Orthorhombic Ti4C2TeSe3 from first principles

This crystal was derived from Hf2CS2 (I-4m2; itself a randomly generated crystal) by replacing S by Te, then replacing Hf by Ti, then replacing 75% of the Te by Se in an ordered pattern.

Structure relaxed by rev-vdW-DF2 in the program Quantum ESPRESSO.

Computing times, on virtual CPUs of a shared server
Method | k-points | One run
rev-vdW-DF2 (Quantum ESPRESSO) | 6×6×6 | 2.8 min on 8 CPUs
r2SCAN+rVV10 (VASP) | 6×6×6 | not given
One run is the wall time to compute the 10-atom cell from scratch, at fixed geometry with those k-points, plus any analysis of its bands, orbitals and charges, which differs between methods.

The formation energy's elemental references include diamond-cubic C.

Method | Formation energy (eV/atom) | Volume per atom (Å³)
rev-vdW-DF2 | −0.654 | 20.32

It has no band gap in rev-vdW-DF2.

The crystal is orthorhombic, Amm2 (No. 38), with a = 5.817 Å, b = 5.813 Å, c = 12.021 Å. Its sites are C 2a (0, 0, 0.5041), 2b (1/2, 0, 0.0043); Se 2b (1/2, 0, 0.6371), 2a (0, 0, 0.1417), 2a (0, 0, 0.8590); Te 2b (1/2, 0, 0.3376); Ti 8f (0.248, 0.248, 0.0040). Ti has 2 C at 2.06, 3 Se at 2.62 to 2.68 and 1 Te at 2.88 Å.